Relaxed surfaces of PtTi9O20 (I-4)

Miller indices refer to the conventional cell with roughly a = 8.5 Å, c = 9.5 Å. A slab's termination, or an adsorbate's site, needn't be the most stable one. Unless it was free, the lattice is the bulk crystal's, which may come from another functional.

A (211) slab with NH3 added as an adsorbate (3 H, 1 N, 60 O, 3 Pt and 27 Ti atoms), relaxed in r2SCAN with the first 30 atoms held:
94
Lattice="7.674 0 0 1.1978 12.7174 0 0 0 24.1931" pbc="T T F"
O 6.874 4.799 6.087
O 2.07 2.199 6.226
O 3.955 7.349 6.24
O 1.2 9.864 6.248
O 6.051 12.436 6.239
O 6.873 1.952 6.848
O 4.036 4.484 6.86
O 1.179 7.017 6.882
O 6.036 9.565 6.884
O 3.213 12.108 6.874
Ti 5.83 3.632 6.979
Ti 4.979 11.225 7.048
Ti 0.939 1.058 7.051
Ti 2.964 6.104 7.054
Ti 7.78 8.703 7.053
O 4.512 2.148 7.629
O 1.659 4.591 7.632
O 6.398 7.218 7.614
O 3.657 9.768 7.624
O 8.503 12.323 7.624
Ti 5.645 0.605 7.683
Ti 2.828 3.095 7.675
Pt 7.652 5.671 7.745
Ti 4.792 8.208 7.701
Ti 2.019 10.787 7.693
O 1.552 1.741 8.579
O 6.413 4.282 8.569
O 3.572 6.792 8.595
O 8.4 9.374 8.594
O 5.582 11.896 8.577
O 2.226 11.015 9.645
O 5.842 0.869 9.689
O 3.086 3.385 9.734
O 7.956 6.011 9.72
O 5.075 8.471 9.688
Ti 1.91 2.166 10.542
Ti 3.909 7.121 10.544
Ti 1.042 9.736 10.531
Ti 5.914 12.248 10.532
O 3.035 0.534 10.582
O 7.879 3.074 10.614
Ti 6.702 4.594 10.56
O 2.219 8.157 10.601
O 7.037 10.703 10.609
O 5.079 5.625 10.653
O 0.54 0.682 11.142
Ti 6.617 1.624 11.223
O 5.484 3.252 11.193
O 2.657 5.775 11.196
Ti 1.005 6.816 11.199
O 7.485 8.334 11.21
Ti 5.77 9.269 11.206
O 4.657 10.812 11.186
Pt 2.974 11.866 11.265
Ti 3.786 4.208 11.394
O 5.435 0.353 12.102
O 2.59 2.881 12.122
O 7.477 5.418 12.093
O 4.595 7.999 12.094
O 1.748 10.515 12.122
O 6.979 1.988 13.184
O 1.31 7.082 13.215
O 6.106 9.655 13.187
O 3.325 12.286 13.161
O 4.071 4.547 13.26
Ti 7.734 5.625 13.968
Ti 5.722 0.681 14.135
O 6.09 6.813 14.09
Ti 4.885 8.313 14.106
O 3.164 9.256 14.139
O 4.087 1.655 14.2
O 1.253 4.239 14.204
Ti 2.03 10.859 14.167
O 8.068 11.827 14.181
Ti 3.007 3.295 14.267
Ti 2.756 0.236 14.671
Ti 7.638 2.671 14.684
Ti 1.913 7.862 14.684
Ti 6.726 10.376 14.683
O 6.566 4.334 14.803
O 1.693 1.851 14.937
O 8.495 9.483 14.922
O 5.686 12.017 14.886
Pt 4.91 5.448 14.983
O 3.606 6.998 14.982
O 2.878 11.721 15.526
O 6.538 1.544 15.564
O 0.692 6.684 15.632
O 5.649 9.195 15.554
O 3.698 4.035 15.72
H 7.556 6.676 16.214
N 5.743 6.14 16.68
H 5.172 6.934 16.967
H 5.566 5.414 17.373

A (211) slab with NH3 added as an adsorbate (3 H, 1 N, 60 O, 3 Pt and 27 Ti atoms), relaxed in r2SCAN with the first 30 atoms held:
94
Lattice="7.674 0 0 1.1978 12.7174 0 0 0 24.1931" pbc="T T F"
O 6.874 4.799 6.087
O 2.07 2.199 6.226
O 3.955 7.349 6.24
O 1.2 9.864 6.248
O 6.051 12.436 6.239
O 6.873 1.952 6.848
O 4.036 4.484 6.86
O 1.179 7.017 6.882
O 6.036 9.565 6.884
O 3.213 12.108 6.874
Ti 5.83 3.632 6.979
Ti 4.979 11.225 7.048
Ti 0.939 1.058 7.051
Ti 2.964 6.104 7.054
Ti 7.78 8.703 7.053
O 4.512 2.148 7.629
O 1.659 4.591 7.632
O 6.398 7.218 7.614
O 3.657 9.768 7.624
O 8.503 12.323 7.624
Ti 5.645 0.605 7.683
Ti 2.828 3.095 7.675
Pt 7.652 5.671 7.745
Ti 4.792 8.208 7.701
Ti 2.019 10.787 7.693
O 1.552 1.741 8.579
O 6.413 4.282 8.569
O 3.572 6.792 8.595
O 8.4 9.374 8.594
O 5.582 11.896 8.577
O 2.222 11.018 9.645
O 5.842 0.866 9.69
O 3.089 3.392 9.74
O 7.955 6 9.715
O 5.07 8.471 9.684
Ti 3.899 7.123 10.538
Ti 1.051 9.727 10.531
Ti 5.911 12.242 10.535
O 3.027 0.534 10.589
Ti 1.894 2.156 10.551
O 7.881 3.067 10.621
Ti 6.721 4.613 10.592
O 2.22 8.153 10.599
O 7.038 10.703 10.608
O 5.073 5.622 10.657
O 0.546 0.692 11.156
Ti 6.6 1.626 11.226
O 5.482 3.249 11.192
O 2.658 5.774 11.204
Ti 0.991 6.801 11.204
O 7.479 8.33 11.181
Ti 5.779 9.271 11.194
O 4.653 10.809 11.179
Pt 2.97 11.862 11.27
Ti 3.793 4.201 11.356
O 5.428 0.345 12.1
O 2.607 2.895 12.124
O 7.481 5.419 12.088
O 4.598 8 12.087
O 1.749 10.504 12.124
O 6.947 1.987 13.186
O 1.261 7.113 13.174
O 6.11 9.656 13.178
O 3.323 12.271 13.168
O 4.091 4.533 13.294
Ti 5.714 0.657 14.149
Ti 7.775 5.683 14.057
O 6.072 6.772 14.099
Ti 4.845 8.33 14.064
O 4.068 1.634 14.206
Ti 2.96 3.257 14.249
O 1.224 4.198 14.182
O 3.204 9.286 14.163
Ti 2.036 10.84 14.176
O 8.058 11.81 14.181
Ti 2.748 0.221 14.68
Ti 7.61 2.674 14.677
Ti 1.851 7.816 14.692
Ti 6.723 10.354 14.687
O 1.67 1.832 14.938
O 6.56 4.333 14.871
Pt 4.864 5.409 14.931
O 3.602 6.982 14.895
O 8.494 9.472 14.924
O 5.678 11.994 14.904
O 2.86 11.718 15.541
O 6.522 1.525 15.568
O 0.792 6.623 15.557
O 5.665 9.144 15.555
O 3.636 4.028 15.705
H 6.587 6.136 16.691
N 5.565 6.179 16.695
H 5.304 7.164 16.756
H 5.187 5.66 17.481

A (211) slab (60 O, 3 Pt and 27 Ti atoms), relaxed in r2SCAN with the first 30 atoms held:
90
Lattice="7.674 0 0 1.1978 12.7174 0 0 0 24.1931" pbc="T T F"
O 6.874 4.799 6.087
O 2.07 2.199 6.226
O 3.955 7.349 6.24
O 1.2 9.864 6.248
O 6.051 12.436 6.239
O 6.873 1.952 6.848
O 4.036 4.484 6.86
O 1.179 7.017 6.882
O 6.036 9.565 6.884
O 3.213 12.108 6.874
Ti 5.83 3.632 6.979
Ti 4.979 11.225 7.048
Ti 0.939 1.058 7.051
Ti 2.964 6.104 7.054
Ti 7.78 8.703 7.053
O 4.512 2.148 7.629
O 1.659 4.591 7.632
O 6.398 7.218 7.614
O 3.657 9.768 7.624
O 8.503 12.323 7.624
Ti 5.645 0.605 7.683
Ti 2.828 3.095 7.675
Pt 7.652 5.671 7.745
Ti 4.792 8.208 7.701
Ti 2.019 10.787 7.693
O 1.552 1.741 8.579
O 6.413 4.282 8.569
O 3.572 6.792 8.595
O 8.4 9.374 8.594
O 5.582 11.896 8.577
O 2.226 11.02 9.647
O 5.846 0.862 9.688
O 3.087 3.393 9.706
O 7.948 5.993 9.724
O 5.064 8.474 9.695
Ti 1.053 9.733 10.533
Ti 5.91 12.23 10.532
O 3.027 0.531 10.591
Ti 1.858 2.126 10.559
O 7.88 3.074 10.63
Ti 6.73 4.632 10.61
O 5.065 5.615 10.647
Ti 3.902 7.143 10.553
O 2.23 8.158 10.616
O 7.041 10.705 10.611
O 0.555 0.703 11.156
Ti 6.573 1.635 11.227
O 5.476 3.244 11.177
Ti 3.774 4.189 11.236
O 2.652 5.772 11.193
Ti 0.992 6.8 11.219
O 7.484 8.331 11.169
Ti 5.786 9.261 11.216
O 4.656 10.805 11.188
Pt 2.972 11.858 11.277
O 5.425 0.349 12.094
O 2.615 2.909 12.088
O 7.456 5.445 12.109
O 4.638 7.974 12.108
O 1.745 10.505 12.125
O 6.949 1.99 13.181
O 1.259 7.133 13.172
O 6.134 9.668 13.185
O 3.322 12.267 13.179
O 4.038 4.469 13.273
Ti 5.707 0.671 14.15
Ti 7.832 5.696 14.123
Ti 4.856 8.399 14.128
O 4.056 1.627 14.187
O 1.231 4.188 14.19
O 3.228 9.33 14.168
Ti 2.037 10.868 14.184
O 8.071 11.841 14.176
Ti 2.935 3.221 14.261
O 6.129 6.821 14.27
Ti 2.751 0.217 14.696
Ti 7.592 2.686 14.679
Pt 4.877 5.423 14.727
Ti 1.89 7.84 14.675
Ti 6.755 10.383 14.69
O 6.549 4.342 14.791
O 3.63 6.985 14.784
O 1.656 1.82 14.945
O 8.508 9.489 14.91
O 5.687 12.011 14.904
O 6.498 1.546 15.565
O 3.679 4.066 15.618
O 0.907 6.611 15.552
O 5.657 9.232 15.563
O 2.858 11.728 15.556
